Relaxed structures from a DFT study of HCl adsorbed on α-quartz SiO2(0001) with 9.7 F per nm²

They can include metastable forms and reference structures, such as a clean host or a free molecule. Learned potentials proposed many of the starting structures, and made any amorphous part.

A slab (ClF14H15O70Si35), relaxed in r2SCAN+rVV10 with the first 56 atoms held:
135
Lattice="12.8783 0 0 -6.4392 11.153 0 0 0 27" pbc="T T F"
O 4.898 0.035 5
H 0.004 0.703 5.009
O 0.299 1.628 5
H 8.283 2.296 5.009
O 8.578 3.221 5
H 3.683 3.89 5.009
O 3.978 4.815 5
H -0.916 5.483 5.009
O -0.621 6.408 5
H 7.363 7.076 5.009
O 7.658 8.001 5
H 2.764 8.669 5.009
O 3.058 9.595 5
H -1.836 10.263 5.009
H 6.634 0.006 5.192
H 2.035 1.599 5.192
H 10.314 3.192 5.192
H 5.714 4.786 5.192
H 1.115 6.379 5.192
H -3.485 7.972 5.192
H 4.794 9.565 5.192
O 7.541 0.274 5.441
O 2.942 1.867 5.441
O -1.658 3.46 5.441
O 6.621 5.053 5.441
O 2.022 6.647 5.441
O -2.578 8.24 5.441
O 5.701 9.833 5.441
Si 4.106 0.968 6.098
Si -0.493 2.562 6.098
Si 7.786 4.155 6.098
Si 3.187 5.748 6.098
Si -1.413 7.341 6.098
Si 6.866 8.935 6.098
Si 2.267 10.528 6.098
O 9.677 0.513 6.697
O 5.077 2.107 6.697
O 0.478 3.7 6.697
O 8.757 5.293 6.697
O 4.157 6.887 6.697
O -0.442 8.48 6.697
O -5.042 10.073 6.697
O -0.869 1.538 7.291
O 7.41 3.131 7.291
O 2.81 4.724 7.291
O -1.789 6.317 7.291
O 6.49 7.911 7.291
O 1.891 9.504 7.291
O -2.709 11.097 7.291
Si 10.744 0.739 7.89
Si 6.144 2.333 7.89
Si 1.545 3.926 7.89
Si -3.054 5.519 7.89
Si 5.224 7.113 7.89
Si 0.625 8.706 7.89
Si -3.974 10.299 7.89
O 6.64 0.922 8.489
O 2.043 2.513 8.488
O 10.323 4.109 8.492
O 5.717 5.701 8.49
O 1.122 7.296 8.494
O -3.476 8.886 8.484
O 4.795 10.481 8.496
O 10.044 1.576 9.084
O 5.445 3.17 9.086
O 0.852 4.761 9.088
O 9.12 6.354 9.082
O 4.526 7.949 9.088
O -0.073 9.544 9.084
O -4.67 11.134 9.088
Si 1.717 1.478 9.686
Si 9.994 3.07 9.686
Si 5.394 4.664 9.688
Si 0.793 6.256 9.688
Si -3.806 7.85 9.68
Si 4.469 9.444 9.693
Si -0.124 11.038 9.687
O 4.849 0.151 10.302
O 0.25 1.743 10.297
O 8.527 3.337 10.298
O 3.93 4.931 10.311
O -0.679 6.51 10.293
O 7.605 8.122 10.289
O 3.007 9.704 10.318
O 7.405 0.083 10.863
O 2.805 1.672 10.865
O -1.797 3.257 10.868
O 6.486 4.861 10.863
O 1.879 6.449 10.873
O -2.72 8.039 10.86
O 5.56 9.635 10.871
Si 4.113 0.968 11.489
Si -0.489 2.551 11.488
Si 7.794 4.154 11.485
Si 3.186 5.743 11.495
Si -1.408 7.337 11.478
Si 6.876 8.935 11.48
Si 2.264 10.525 11.501
O 9.68 0.502 12.111
O 5.089 2.1 12.097
O 0.484 3.684 12.099
O 8.771 5.287 12.091
O 4.163 6.872 12.115
O -0.424 8.469 12.061
O -5.029 10.064 12.095
O -0.865 1.531 12.678
O 7.413 3.146 12.684
O 2.803 4.735 12.694
O -1.787 6.335 12.684
O 6.503 7.913 12.674
O 1.865 9.524 12.698
O -2.708 11.111 12.686
Si 6.212 2.248 13.243
Si 1.602 3.833 13.249
Si -2.987 5.436 13.239
Si 5.318 6.997 13.226
Si -3.906 10.209 13.241
Si 10.801 0.659 13.256
Si 0.643 8.655 13.257
F 6.783 0.839 13.641
F 2.175 2.423 13.645
F 10.461 4.025 13.636
F 5.887 5.582 13.606
F -3.339 8.795 13.632
F 1.197 7.256 13.715
F 4.924 10.399 13.67
F 10.193 1.327 14.528
F 5.583 2.878 14.527
F 0.973 4.462 14.533
F 9.257 6.061 14.523
F 4.731 7.604 14.549
F -0.088 9.319 14.466
F -4.537 10.829 14.529
H 3.685 8.967 15.692
Cl 2.65 9.618 16.077

A slab (ClF14H15O70Si35), relaxed in r2SCAN+rVV10 with the first 56 atoms held:
135
Lattice="12.8783 0 0 -6.4392 11.153 0 0 0 27" pbc="T T F"
O 4.898 0.035 5
H 0.004 0.703 5.009
O 0.299 1.628 5
H 8.283 2.296 5.009
O 8.578 3.221 5
H 3.683 3.89 5.009
O 3.978 4.815 5
H -0.916 5.483 5.009
O -0.621 6.408 5
H 7.363 7.076 5.009
O 7.658 8.001 5
H 2.764 8.669 5.009
O 3.058 9.595 5
H -1.836 10.263 5.009
H 6.634 0.006 5.192
H 2.035 1.599 5.192
H 10.314 3.192 5.192
H 5.714 4.786 5.192
H 1.115 6.379 5.192
H -3.485 7.972 5.192
H 4.794 9.565 5.192
O 7.541 0.274 5.441
O 2.942 1.867 5.441
O -1.658 3.46 5.441
O 6.621 5.053 5.441
O 2.022 6.647 5.441
O -2.578 8.24 5.441
O 5.701 9.833 5.441
Si 4.106 0.968 6.098
Si -0.493 2.562 6.098
Si 7.786 4.155 6.098
Si 3.187 5.748 6.098
Si -1.413 7.341 6.098
Si 6.866 8.935 6.098
Si 2.267 10.528 6.098
O 9.677 0.513 6.697
O 5.077 2.107 6.697
O 0.478 3.7 6.697
O 8.757 5.293 6.697
O 4.157 6.887 6.697
O -0.442 8.48 6.697
O -5.042 10.073 6.697
O -0.869 1.538 7.291
O 7.41 3.131 7.291
O 2.81 4.724 7.291
O -1.789 6.317 7.291
O 6.49 7.911 7.291
O 1.891 9.504 7.291
O -2.709 11.097 7.291
Si 10.744 0.739 7.89
Si 6.144 2.333 7.89
Si 1.545 3.926 7.89
Si -3.054 5.519 7.89
Si 5.224 7.113 7.89
Si 0.625 8.706 7.89
Si -3.974 10.299 7.89
O 6.641 0.921 8.488
O 2.038 2.514 8.492
O 10.32 4.108 8.49
O 5.721 5.701 8.49
O 1.122 7.295 8.49
O -3.481 8.887 8.49
O 4.801 10.481 8.493
O 10.048 1.577 9.086
O 5.447 3.169 9.087
O 0.847 4.762 9.086
O 9.124 6.355 9.085
O 4.529 7.948 9.087
O -0.077 9.541 9.084
O -4.673 11.135 9.086
Si 1.712 1.477 9.689
Si 9.997 3.071 9.688
Si 5.396 4.665 9.687
Si 0.796 6.257 9.687
Si -3.806 7.851 9.687
Si 4.473 9.443 9.688
Si -0.128 11.037 9.683
O 4.844 0.152 10.294
O 0.248 1.74 10.308
O 8.531 3.335 10.304
O 3.93 4.93 10.302
O -0.67 6.522 10.301
O 7.609 8.118 10.308
O 3.003 9.702 10.296
O 7.397 0.072 10.864
O 2.802 1.67 10.867
O -1.792 3.27 10.865
O 6.486 4.857 10.866
O 1.884 6.449 10.866
O -2.715 8.044 10.863
O 5.559 9.636 10.871
Si 4.112 0.965 11.485
Si -0.49 2.556 11.494
Si 7.792 4.151 11.489
Si 3.191 5.744 11.489
Si -1.407 7.34 11.486
Si 6.869 8.934 11.494
Si 2.269 10.522 11.482
O 9.685 0.503 12.077
O 5.088 2.096 12.094
O 0.488 3.681 12.11
O 8.768 5.282 12.101
O 4.166 6.877 12.097
O -0.432 8.473 12.094
O -5.036 10.066 12.107
O -0.888 1.548 12.685
O 7.41 3.14 12.687
O 2.812 4.732 12.685
O -1.787 6.331 12.686
O 6.486 7.924 12.692
O 1.892 9.516 12.685
O -2.702 11.101 12.679
Si 10.78 0.669 13.249
Si 6.209 2.241 13.242
Si -2.989 5.436 13.245
Si 5.285 7.024 13.246
Si 0.69 8.618 13.241
Si -3.897 10.198 13.239
Si 1.616 3.829 13.251
F 6.777 0.829 13.638
F 2.203 2.422 13.637
F 5.856 5.612 13.64
F 1.256 7.205 13.638
F -3.328 8.779 13.614
F 10.463 4.029 13.656
F 4.888 10.415 13.686
F 10.088 1.329 14.488
F 5.582 2.867 14.529
F 0.999 4.469 14.535
F 9.262 6.065 14.531
F 4.657 7.647 14.533
F 0.062 9.244 14.527
F -4.497 10.808 14.546
Cl 0.008 1.53 16.023
H -0.992 2.258 16.357
